Relaxed crystal structures

Gd2Ge2O7 (P41212), relaxed in r2SCAN:
{"group": "P4_12_12", "cell": {"a": 6.889, "c": 12.548}, "sites": [["Gd", "8b", 0.1227, 0.3501, 0.1152], ["Ge", "8b", 0.0985, 0.1549, 0.629], ["O", "4a", 0.8037, 0.8037, 0], ["O", "8b", 0.0276, 0.0756, 0.8752], ["O", "8b", 0.0607, 0.6614, 0.1777], ["O", "8b", 0.143, 0.3105, 0.2959]]}

Gd2Si2O7 (P41212), relaxed in r2SCAN:
{"group": "P4_12_12", "cell": {"a": 6.729, "c": 12.237}, "sites": [["Gd", "8b", 0.1208, 0.3471, 0.1169], ["Si", "8b", 0.0966, 0.1561, 0.6252], ["O", "4a", 0.8152, 0.8152, 0], ["O", "8b", 0.0211, 0.0661, 0.8784], ["O", "8b", 0.0497, 0.6653, 0.1731], ["O", "8b", 0.1385, 0.2957, 0.3007]]}

Gd2GaTaO7 (Imma), relaxed in r2SCAN:
{"group": "Imma", "cell": {"a": 7.342, "b": 7.188, "c": 10.284}, "sites": [["Ga", "4a", 0, 0, 0], ["Ta", "4c", 0.25, 0.25, 0.25], ["Gd", "4b", 0, 0, 0.5], ["Gd", "4d", 0.25, 0.25, 0.75], ["O", "4e", 0, 0.25, 0.6239], ["O", "4e", 0, 0.25, 0.3265], ["O", "4e", 0, 0.25, 0.9181], ["O", "16j", 0.2073, 0.4522, 0.1246]]}
